Relaxed surfaces of RhCr2O6 (P42/mnm)

Miller indices refer to the conventional cell with roughly a = 4.5 Å, c = 8.9 Å. A slab's termination, or an adsorbate's site, needn't be the most stable one. Unless it was free, the lattice is the bulk crystal's, which may come from another functional.

A (110) slab (12 Cr, 36 O and 6 Rh atoms, net moment 17.6 μB), relaxed in RPBE:
54
Lattice="6.3913 0 0 0 8.974 0 0 0 23.2826" pbc="T T F"
O 0 2.885 7.231
O 0 6.089 7.231
O 0 0 7.283
Cr 0 1.51 8.27
O 1.969 1.582 8.299
O 4.422 1.582 8.299
O 1.969 7.392 8.299
O 4.422 7.392 8.299
Cr 0 7.464 8.27
Rh 0 4.487 8.447
O 2.014 4.487 8.36
O 4.377 4.487 8.36
Rh 3.196 0 8.456
Cr 3.196 2.995 8.605
Cr 3.196 5.979 8.605
O 0 0 9.646
O 0 2.902 9.704
O 0 6.072 9.704
O 3.196 0 10.413
O 3.196 2.944 10.371
O 3.196 6.03 10.371
Rh 0 0 11.641
O 1.288 1.537 11.641
Cr 3.196 1.458 11.641
O 5.104 1.537 11.641
Cr 0 2.984 11.641
O 1.2 4.487 11.641
Rh 3.196 4.487 11.641
O 5.191 4.487 11.641
Cr 0 5.99 11.641
O 1.288 7.437 11.641
O 5.104 7.437 11.641
Cr 3.196 7.516 11.641
O 3.196 0 12.87
O 3.196 2.944 12.912
O 3.196 6.03 12.912
O 0 0 13.637
O 0 2.902 13.578
O 0 6.072 13.578
Cr 3.196 2.995 14.678
Cr 3.196 5.979 14.678
Rh 3.196 0 14.826
Rh 0 4.487 14.836
O 2.014 4.487 14.923
O 4.377 4.487 14.923
Cr 0 1.51 15.013
O 1.969 1.582 14.984
O 4.422 1.582 14.984
O 1.969 7.392 14.984
O 4.422 7.392 14.984
Cr 0 7.464 15.013
O 0 0 16
O 0 2.885 16.051
O 0 6.089 16.051

A (110) slab with O added as an adsorbate (12 Cr, 37 O and 6 Rh atoms, net moment 15.5 μB), relaxed in RPBE with the first 33 atoms held:
55
Lattice="6.3913 0 0 0 8.974 0 0 0 23.2826" pbc="T T F"
O 0 0 6.033
O 0 2.885 5.981
O 0 6.089 5.981
Cr 0 1.51 7.02
O 1.969 1.582 7.049
O 4.422 1.582 7.049
O 1.969 7.392 7.049
O 4.422 7.392 7.049
Cr 0 7.464 7.02
O 2.014 4.487 7.11
O 4.377 4.487 7.11
Rh 3.196 0 7.206
Rh 0 4.487 7.197
Cr 3.196 2.995 7.355
Cr 3.196 5.979 7.355
O 0 0 8.396
O 0 2.902 8.454
O 0 6.072 8.454
O 3.196 2.944 9.121
O 3.196 6.03 9.121
O 3.196 0 9.163
Rh 0 0 10.391
O 1.288 1.537 10.391
Cr 3.196 1.458 10.391
O 5.104 1.537 10.391
Cr 0 2.984 10.391
O 1.2 4.487 10.391
Rh 3.196 4.487 10.391
O 5.191 4.487 10.391
Cr 0 5.99 10.391
O 1.288 7.437 10.391
O 5.104 7.437 10.391
Cr 3.196 7.516 10.391
O 3.196 0.03 11.613
O 3.196 6.099 11.572
O 3.195 2.97 11.676
O 0 6.087 12.282
O 0 8.837 12.349
O 0 2.949 12.427
Cr 3.196 3.152 13.412
Rh 3.196 0.135 13.567
Rh 0 4.631 13.608
O 2.016 4.603 13.704
O 4.375 4.603 13.703
O 1.963 7.559 13.729
O 4.429 7.559 13.728
Cr 0 7.746 13.721
O 1.953 1.748 13.796
O 4.438 1.748 13.795
Cr 0 1.85 13.96
Cr 3.196 6.11 14.106
O 0 6.292 14.666
O 0 0.238 14.784
O 0 3.09 15.064
O 3.196 6.092 15.675

A (110) slab (12 Cr, 36 O and 6 Rh atoms, net moment 16 μB), relaxed in RPBE with the first 33 atoms held:
54
Lattice="6.3913 0 0 0 8.974 0 0 0 23.2826" pbc="T T F"
O 0 0 6.033
O 0 2.885 5.981
O 0 6.089 5.981
Cr 0 1.51 7.02
O 1.969 1.582 7.049
O 4.422 1.582 7.049
O 1.969 7.392 7.049
O 4.422 7.392 7.049
Cr 0 7.464 7.02
O 2.014 4.487 7.11
O 4.377 4.487 7.11
Rh 3.196 0 7.206
Rh 0 4.487 7.197
Cr 3.196 2.995 7.355
Cr 3.196 5.979 7.355
O 0 0 8.396
O 0 2.902 8.454
O 0 6.072 8.454
O 3.196 2.944 9.121
O 3.196 6.03 9.121
O 3.196 0 9.163
Rh 0 0 10.391
O 1.288 1.537 10.391
Cr 3.196 1.458 10.391
O 5.104 1.537 10.391
Cr 0 2.984 10.391
O 1.2 4.487 10.391
Rh 3.196 4.487 10.391
O 5.191 4.487 10.391
Cr 0 5.99 10.391
O 1.288 7.437 10.391
O 5.104 7.437 10.391
Cr 3.196 7.516 10.391
O 3.196 0.028 11.566
O 3.195 2.96 11.69
O 3.196 6.061 11.673
O 0 6.089 12.321
O 0 8.806 12.339
O 0 2.928 12.454
Cr 3.196 3.105 13.449
Cr 3.196 6.098 13.45
Rh 0 4.604 13.641
Rh 3.196 0.137 13.686
O 2.017 4.597 13.713
O 4.374 4.597 13.713
O 1.982 7.534 13.749
O 4.41 7.534 13.749
Cr 0 7.693 13.702
O 1.948 1.74 13.852
O 4.443 1.74 13.851
Cr 0 1.839 14.001
O 0 6.267 14.7
O 0 0.253 14.779
O 0 3.096 15.097

A (110) slab with OH added as an adsorbate (12 Cr, 1 H, 37 O and 6 Rh atoms, net moment 16.7 μB), relaxed in RPBE with the first 33 atoms held:
56
Lattice="6.3913 0 0 0 8.974 0 0 0 23.2826" pbc="T T F"
O 0 0 6.033
O 0 2.885 5.981
O 0 6.089 5.981
Cr 0 1.51 7.02
O 1.969 1.582 7.049
O 4.422 1.582 7.049
O 1.969 7.392 7.049
O 4.422 7.392 7.049
Cr 0 7.464 7.02
O 2.014 4.487 7.11
O 4.377 4.487 7.11
Rh 3.196 0 7.206
Rh 0 4.487 7.197
Cr 3.196 2.995 7.355
Cr 3.196 5.979 7.355
O 0 0 8.396
O 0 2.902 8.454
O 0 6.072 8.454
O 3.196 2.944 9.121
O 3.196 6.03 9.121
O 3.196 0 9.163
Rh 0 0 10.391
O 1.288 1.537 10.391
Cr 3.196 1.458 10.391
O 5.104 1.537 10.391
Cr 0 2.984 10.391
O 1.2 4.487 10.391
Rh 3.196 4.487 10.391
O 5.191 4.487 10.391
Cr 0 5.99 10.391
O 1.288 7.437 10.391
O 5.104 7.437 10.391
Cr 3.196 7.516 10.391
O 3.198 0.007 11.597
O 3.193 2.933 11.64
O 3.198 6.04 11.672
O 0.005 2.895 12.236
O 0.003 5.998 12.329
O 6.389 0.071 12.432
Cr 3.204 2.975 13.392
Rh 0.004 4.405 13.546
Rh 3.202 8.95 13.522
O 4.393 4.409 13.593
O 1.917 7.42 13.618
O 1.961 1.527 13.708
O 4.437 1.535 13.718
O 2.015 4.391 13.65
Cr 3.207 5.96 13.706
Cr 0.011 7.328 13.682
O 4.485 7.423 13.669
Cr 0.012 1.306 13.831
O 0.003 2.79 14.695
O 0.02 5.994 14.797
O 0.015 0.039 14.909
O 3.189 6.011 15.523
H 2.803 5.223 15.945

A (110) slab (12 Cr, 36 O and 6 Rh atoms, net moment 17.7 μB), relaxed in RPBE with the first 33 atoms held:
54
Lattice="6.3913 0 0 0 8.974 0 0 0 23.2826" pbc="T T F"
O 0 0 6.033
O 0 2.885 5.981
O 0 6.089 5.981
Cr 0 1.51 7.02
O 1.969 1.582 7.049
O 4.422 1.582 7.049
O 1.969 7.392 7.049
O 4.422 7.392 7.049
Cr 0 7.464 7.02
O 2.014 4.487 7.11
O 4.377 4.487 7.11
Rh 3.196 0 7.206
Rh 0 4.487 7.197
Cr 3.196 2.995 7.355
Cr 3.196 5.979 7.355
O 0 0 8.396
O 0 2.902 8.454
O 0 6.072 8.454
O 3.196 2.944 9.121
O 3.196 6.03 9.121
O 3.196 0 9.163
Rh 0 0 10.391
O 1.288 1.537 10.391
Cr 3.196 1.458 10.391
O 5.104 1.537 10.391
Cr 0 2.984 10.391
O 1.2 4.487 10.391
Rh 3.196 4.487 10.391
O 5.191 4.487 10.391
Cr 0 5.99 10.391
O 1.288 7.437 10.391
O 5.104 7.437 10.391
Cr 3.196 7.516 10.391
O 3.196 8.967 11.619
O 3.195 2.935 11.659
O 3.195 6.023 11.664
O 0.001 2.908 12.252
O 0 6.016 12.342
O 0 0.036 12.437
Cr 3.196 2.958 13.431
Cr 3.196 5.944 13.428
Rh 0.001 4.423 13.568
Rh 3.196 8.934 13.567
O 1.958 1.523 13.732
O 4.436 1.524 13.73
O 2.016 4.446 13.667
O 4.377 4.445 13.665
Cr 0.001 7.339 13.736
O 1.958 7.353 13.738
O 4.433 7.353 13.738
Cr 0.002 1.32 13.831
O 0.001 2.799 14.703
O 0 5.99 14.836
O 0 0.01 14.896

A (110) slab with OH added as an adsorbate (12 Cr, 1 H, 37 O and 6 Rh atoms, net moment 17 μB), relaxed in RPBE with the first 33 atoms held:
56
Lattice="6.3913 0 0 0 8.974 0 0 0 23.2826" pbc="T T F"
O 0 0 6.033
O 0 2.885 5.981
O 0 6.089 5.981
Cr 0 1.51 7.02
O 1.969 1.582 7.049
O 4.422 1.582 7.049
O 1.969 7.392 7.049
O 4.422 7.392 7.049
Cr 0 7.464 7.02
O 2.014 4.487 7.11
O 4.377 4.487 7.11
Rh 3.196 0 7.206
Rh 0 4.487 7.197
Cr 3.196 2.995 7.355
Cr 3.196 5.979 7.355
O 0 0 8.396
O 0 2.902 8.454
O 0 6.072 8.454
O 3.196 2.944 9.121
O 3.196 6.03 9.121
O 3.196 0 9.163
Rh 0 0 10.391
O 1.288 1.537 10.391
Cr 3.196 1.458 10.391
O 5.104 1.537 10.391
Cr 0 2.984 10.391
O 1.2 4.487 10.391
Rh 3.196 4.487 10.391
O 5.191 4.487 10.391
Cr 0 5.99 10.391
O 1.288 7.437 10.391
O 5.104 7.437 10.391
Cr 3.196 7.516 10.391
O 3.196 8.945 11.634
O 3.196 2.926 11.662
O 3.195 6.007 11.667
O 0 0.182 12.328
O 0 2.888 12.334
O 0 6.049 12.433
Cr 3.196 2.904 13.428
Cr 3.196 5.89 13.423
Rh 0 4.39 13.64
Cr 0.001 1.319 13.679
O 1.98 1.479 13.74
O 4.41 1.48 13.744
O 2.015 4.397 13.692
O 4.376 4.397 13.693
Rh 3.195 8.873 13.734
O 1.942 7.246 13.762
O 4.449 7.247 13.76
Cr 0 7.165 13.966
O 0 2.732 14.706
O 0 8.719 14.746
O 6.39 5.913 15.069
O 3.194 8.772 15.665
H 3.223 0.708 16.018
